Relaxed structures: Pm-3m MgAu(111) on Fm-3m Cu(111)

4 cells of MgAu(111) on 13 of Cu(111), with [01-1] along [3-41]; the film is strained by −1.1% and −1.1% in the plane and +0.9% along its normal. The learned potential PET-MAD placed the film on the substrate, for up to three pairs of terminations. DFT then relaxed up to 6 Å on each side of the interface, with the rest of the substrate held and the rest of the film rigid, and the same atoms of each slab alone.

The interface (28 Au, 78 Cu and 28 Mg atoms), relaxed in r2SCAN+rVV10:
134
Lattice="-2.5239 8.7432 0 -6.3098 -6.5574 0 0 0 38.4" pbc="T T F"
Cu -6.309 -3.648 7.082
Cu -3.785 -3.648 7.082
Cu -7.571 -1.462 7.082
Cu -5.047 -1.462 7.082
Cu -2.523 -1.462 7.082
Cu -6.309 0.724 7.082
Cu -3.785 0.724 7.082
Cu -1.261 0.724 7.082
Cu -7.571 2.909 7.082
Cu -5.047 2.909 7.082
Cu -2.523 2.909 7.082
Cu -3.785 5.095 7.082
Cu -2.523 7.281 7.082
Cu -6.31 -5.106 9.109
Cu -5.048 -2.92 9.109
Cu -6.31 -0.734 9.109
Cu -3.786 -0.734 9.109
Cu -1.262 -0.734 9.109
Cu -7.572 1.452 9.109
Cu -5.048 1.452 9.109
Cu -2.524 1.452 9.109
Cu -6.31 3.638 9.109
Cu -3.786 3.638 9.109
Cu -1.262 3.638 9.109
Cu -5.048 5.823 9.109
Cu -2.524 5.823 9.109
Cu -5.043 -4.369 11.142
Cu -6.305 -2.184 11.142
Cu -3.781 -2.184 11.142
Cu -7.567 0.002 11.142
Cu -5.043 0.002 11.142
Cu -2.519 0.002 11.142
Cu -8.829 2.188 11.142
Cu -6.305 2.188 11.142
Cu -3.781 2.188 11.142
Cu -1.257 2.188 11.142
Cu -5.043 4.374 11.142
Cu -2.519 4.374 11.142
Cu -3.781 6.559 11.142
Cu -6.311 -3.623 13.188
Cu -3.785 -3.633 13.208
Cu -7.582 -1.445 13.192
Cu -5.047 -1.442 13.182
Cu -2.531 -1.445 13.204
Cu -6.314 0.743 13.191
Cu -3.793 0.744 13.204
Cu -1.264 0.737 13.186
Cu -7.576 2.927 13.191
Cu -5.051 2.926 13.189
Cu -2.524 2.92 13.191
Cu -3.794 5.118 13.184
Cu -2.524 7.301 13.203
Cu -6.324 -5.051 15.213
Cu -5.046 -2.864 15.24
Cu -6.327 -0.71 15.213
Cu -7.561 1.5 15.249
Cu -2.521 1.47 15.241
Cu -3.781 3.671 15.211
Cu -1.27 3.675 15.239
Cu -2.552 5.861 15.243
Cu -3.792 -0.695 15.254
Cu -1.272 -0.703 15.256
Cu -5.078 1.507 15.252
Cu -6.322 3.647 15.254
Cu -5.058 5.867 15.258
Cu -6.292 -6.448 17.209
Cu -5.041 -4.319 17.238
Cu -7.57 0.031 17.233
Cu -5.103 0.026 17.213
Cu -3.774 2.219 17.23
Cu -4.992 4.365 17.211
Cu -6.294 -2.139 17.29
Cu -3.776 -2.124 17.346
Cu -2.501 0.027 17.345
Cu -1.254 2.216 17.299
Cu -2.531 4.414 17.298
Cu -3.794 6.589 17.35
Cu -6.312 2.221 17.622
Au -4.034 0.727 19.363
Au -1.241 3.689 19.439
Au -6.133 4.923 19.357
Au -2.387 7.585 19.355
Mg -5.937 -5.041 19.738
Mg -6.487 -0.398 19.715
Mg -3.93 3.358 19.71
Mg -2.496 -1.432 19.954
Au -6.29 2.215 20.873
Au -5.075 -2.231 21.14
Au -1.927 1.189 21.14
Au -3.042 5.497 21.13
Mg -4.433 0.354 22.015
Mg -5.644 4.723 22.008
Mg -2.512 8.049 22.013
Mg -1.254 3.647 22.089
Au -5.68 -4.763 22.875
Au -2.522 -1.481 22.904
Au -6.922 -0.379 22.878
Au -3.794 2.908 22.857
Mg -6.301 2.181 23.815
Mg -5.037 -2.197 23.898
Mg -1.895 1.084 23.894
Mg -3.149 5.459 23.89
Au -4.411 0.36 24.818
Au -1.256 3.638 24.818
Au -5.673 4.731 24.818
Au -2.518 8.01 24.818
Mg -5.673 -4.74 25.766
Mg -2.518 -1.462 25.766
Mg -6.935 -0.369 25.766
Mg -3.78 2.91 25.766
Au -5.042 -2.191 26.725
Au -1.887 1.088 26.725
Au -6.304 2.181 26.725
Au -3.149 5.459 26.725
Mg -4.41 0.36 27.665
Mg -1.255 3.639 27.665
Mg -5.672 4.731 27.665
Mg -2.517 8.01 27.665
Au -5.672 -4.742 28.565
Au -2.517 -1.463 28.565
Au -6.934 -0.37 28.565
Au -3.779 2.908 28.565
Mg -5.042 -2.193 29.596
Mg -1.887 1.086 29.596
Mg -6.304 2.179 29.596
Mg -3.149 5.457 29.596
Au -4.41 0.359 30.497
Au -1.255 3.638 30.497
Au -5.672 4.731 30.497
Au -2.517 8.009 30.497
Mg -5.673 -4.744 31.386
Mg -2.518 -1.466 31.386
Mg -6.935 -0.373 31.386
Mg -3.78 2.906 31.386

The strained slab of Pm-3m MgAu(111) alone (28 Au and 28 Mg atoms), relaxed in r2SCAN+rVV10:
56
Lattice="-2.5239 8.7432 0 -6.3098 -6.5574 0 0 0 25.6" pbc="T T F"
Au -4.411 0.354 6.841
Au -1.256 3.632 6.84
Au -5.674 4.724 6.84
Au -2.519 8.003 6.84
Mg -5.673 -4.744 7.345
Mg -2.518 -1.466 7.343
Mg -6.934 -0.372 7.343
Mg -3.779 2.908 7.344
Au -5.037 -2.175 8.349
Au -1.883 1.103 8.349
Au -6.299 2.196 8.348
Au -3.144 5.475 8.351
Mg -4.412 0.352 9.454
Mg -1.257 3.63 9.453
Mg -5.674 4.723 9.454
Mg -2.518 8.003 9.453
Au -5.679 -4.77 10.293
Au -2.524 -1.492 10.291
Au -6.942 -0.399 10.292
Au -3.786 2.88 10.292
Mg -5.044 -2.204 11.232
Mg -1.889 1.074 11.232
Mg -6.306 2.167 11.231
Mg -3.151 5.446 11.232
Au -4.406 0.373 12.216
Au -1.251 3.652 12.216
Au -5.668 4.745 12.216
Au -2.513 8.023 12.216
Mg -5.668 -4.727 13.164
Mg -2.513 -1.448 13.164
Mg -6.93 -0.355 13.164
Mg -3.775 2.923 13.164
Au -5.037 -2.177 14.123
Au -1.882 1.101 14.123
Au -6.299 2.194 14.123
Au -3.144 5.473 14.123
Mg -4.405 0.373 15.063
Mg -1.25 3.652 15.063
Mg -5.667 4.745 15.063
Mg -2.512 8.024 15.063
Au -5.667 -4.728 15.963
Au -2.512 -1.45 15.963
Au -6.929 -0.357 15.963
Au -3.774 2.922 15.963
Mg -5.037 -2.179 16.994
Mg -1.882 1.099 16.994
Mg -6.299 2.192 16.994
Mg -3.144 5.471 16.994
Au -4.405 0.372 17.895
Au -1.25 3.651 17.895
Au -5.667 4.744 17.895
Au -2.512 8.023 17.895
Mg -5.668 -4.731 18.784
Mg -2.513 -1.452 18.784
Mg -6.93 -0.359 18.784
Mg -3.775 2.919 18.784

The interface (28 Au, 78 Cu and 28 Mg atoms), relaxed in r2SCAN+rVV10:
134
Lattice="-2.5239 8.7432 0 -6.3098 -6.5574 0 0 0 38.4" pbc="T T F"
Cu -6.309 -3.648 7.2
Cu -3.785 -3.648 7.2
Cu -7.571 -1.462 7.2
Cu -5.047 -1.462 7.2
Cu -2.523 -1.462 7.2
Cu -6.309 0.724 7.2
Cu -3.785 0.724 7.2
Cu -1.261 0.724 7.2
Cu -7.571 2.909 7.2
Cu -5.047 2.909 7.2
Cu -2.523 2.909 7.2
Cu -3.785 5.095 7.2
Cu -2.523 7.281 7.2
Cu -6.31 -5.106 9.227
Cu -5.048 -2.92 9.227
Cu -6.31 -0.734 9.227
Cu -3.786 -0.734 9.227
Cu -1.262 -0.734 9.227
Cu -7.572 1.452 9.227
Cu -5.048 1.452 9.227
Cu -2.524 1.452 9.227
Cu -6.31 3.638 9.227
Cu -3.786 3.638 9.227
Cu -1.262 3.638 9.227
Cu -5.048 5.823 9.227
Cu -2.524 5.823 9.227
Cu -5.043 -4.369 11.26
Cu -6.305 -2.184 11.26
Cu -3.781 -2.184 11.26
Cu -7.567 0.002 11.26
Cu -5.043 0.002 11.26
Cu -2.519 0.002 11.26
Cu -8.829 2.188 11.26
Cu -6.305 2.188 11.26
Cu -3.781 2.188 11.26
Cu -1.257 2.188 11.26
Cu -5.043 4.374 11.26
Cu -2.519 4.374 11.26
Cu -3.781 6.559 11.26
Cu -6.33 -3.639 13.309
Cu -3.79 -3.645 13.31
Cu -7.58 -1.458 13.32
Cu -5.054 -1.444 13.31
Cu -2.545 -1.448 13.316
Cu -6.328 0.73 13.296
Cu -3.799 0.741 13.314
Cu -1.255 0.73 13.298
Cu -7.58 2.928 13.321
Cu -5.058 2.919 13.315
Cu -2.539 2.919 13.31
Cu -3.796 5.121 13.294
Cu -2.532 7.293 13.32
Cu -5.064 -2.904 15.302
Cu -1.303 -0.715 15.349
Cu -2.486 1.439 15.327
Cu -5.119 1.458 15.344
Cu -3.806 3.725 15.321
Cu -6.324 -5.061 15.384
Cu -6.32 -0.705 15.364
Cu -3.811 -0.659 15.38
Cu -7.583 1.49 15.354
Cu -6.309 3.648 15.396
Cu -1.319 3.641 15.38
Cu -5.075 5.843 15.362
Cu -2.53 5.841 15.362
Cu -3.772 2.22 17.119
Cu -6.312 -2.205 17.295
Cu -3.85 -2.127 17.304
Cu -0.04 -0.01 17.322
Cu -5.013 -4.31 17.394
Cu -7.58 0.054 17.373
Cu -3.791 6.57 17.354
Cu -5.029 4.39 17.523
Cu -5.082 0.047 17.562
Cu -2.566 0.015 17.612
Cu -6.314 2.239 17.588
Cu -1.275 2.198 17.557
Cu -2.526 4.37 17.556
Mg -3.932 2.036 19.449
Mg -5.893 -5.472 19.488
Mg -2.67 -2.358 19.479
Mg -7.007 -1.234 19.485
Au -2.632 7.189 19.676
Au -5.868 3.83 20.049
Au -4.496 -0.52 20.154
Au -1.464 2.842 20.219
Mg -1.992 0.194 21.122
Mg -6.505 1.306 21.098
Mg -3.319 4.676 21.112
Mg -5.186 -3.049 21.199
Au -3.932 2.053 22.142
Au -5.822 -5.599 22.186
Au -2.699 -2.316 22.196
Au -7.095 -1.253 22.192
Mg -2.674 7.148 22.949
Mg -4.573 -0.477 23.012
Mg -1.421 2.769 23.038
Mg -5.818 3.861 22.984
Au -6.47 1.325 23.945
Au -3.312 4.606 23.95
Au -5.188 -3.049 23.996
Au -2.034 0.221 23.96
Mg -5.821 -5.577 24.941
Mg -2.666 -2.299 24.941
Mg -7.083 -1.206 24.941
Mg -3.928 2.073 24.941
Au -4.559 -0.477 25.889
Au -1.404 2.802 25.889
Au -5.821 3.895 25.889
Au -2.666 7.173 25.889
Mg -5.19 -3.027 26.856
Mg -2.035 0.251 26.856
Mg -6.452 1.344 26.856
Mg -3.297 4.623 26.856
Au -5.822 -5.578 27.78
Au -2.667 -2.299 27.78
Au -7.084 -1.206 27.78
Au -3.929 2.072 27.78
Mg -4.561 -0.478 28.66
Mg -1.406 2.801 28.66
Mg -5.823 3.894 28.66
Mg -2.668 7.173 28.66
Au -5.191 -3.028 29.757
Au -2.036 0.25 29.757
Au -6.453 1.343 29.757
Au -3.298 4.622 29.757
Mg -5.821 -5.579 30.67
Mg -2.667 -2.301 30.67
Mg -7.083 -1.208 30.67
Mg -3.929 2.071 30.67
Au -4.559 -0.48 31.291
Au -1.404 2.798 31.291
Au -5.821 3.891 31.291
Au -2.666 7.17 31.291

The strained slab of Pm-3m MgAu(111) alone (28 Au and 28 Mg atoms), relaxed in r2SCAN+rVV10:
56
Lattice="-2.5239 8.7432 0 -6.3098 -6.5574 0 0 0 25.6" pbc="T T F"
Mg -5.858 -5.655 6.809
Mg -2.703 -2.376 6.809
Mg -7.12 -1.283 6.809
Mg -3.965 1.995 6.809
Au -4.605 -0.59 7.7
Au -1.45 2.688 7.7
Au -5.867 3.781 7.7
Au -2.712 7.06 7.7
Mg -5.229 -3.113 8.592
Mg -2.074 0.166 8.592
Mg -6.491 1.258 8.592
Mg -3.336 4.537 8.592
Au -5.852 -5.632 9.637
Au -2.697 -2.354 9.637
Au -7.114 -1.261 9.637
Au -3.959 2.018 9.637
Mg -4.592 -0.541 10.526
Mg -1.437 2.737 10.526
Mg -5.854 3.83 10.526
Mg -2.699 7.109 10.526
Au -5.227 -3.108 11.426
Au -2.072 0.171 11.426
Au -6.489 1.264 11.426
Au -3.334 4.542 11.426
Mg -5.849 -5.621 12.434
Mg -2.694 -2.342 12.434
Mg -7.111 -1.249 12.434
Mg -3.956 2.029 12.434
Au -4.587 -0.521 13.382
Au -1.432 2.758 13.382
Au -5.849 3.851 13.382
Au -2.694 7.13 13.382
Mg -5.218 -3.071 14.348
Mg -2.063 0.208 14.348
Mg -6.48 1.301 14.348
Mg -3.325 4.579 14.348
Au -5.85 -5.621 15.272
Au -2.695 -2.343 15.272
Au -7.112 -1.25 15.272
Au -3.957 2.029 15.272
Mg -4.589 -0.521 16.153
Mg -1.434 2.757 16.153
Mg -5.851 3.85 16.153
Mg -2.696 7.129 16.153
Au -5.219 -3.072 17.249
Au -2.064 0.207 17.249
Au -6.481 1.3 17.249
Au -3.326 4.578 17.249
Mg -5.85 -5.623 18.163
Mg -2.695 -2.344 18.163
Mg -7.112 -1.251 18.163
Mg -3.957 2.027 18.163
Au -4.587 -0.524 18.783
Au -1.432 2.755 18.783
Au -5.849 3.848 18.783
Au -2.694 7.126 18.783
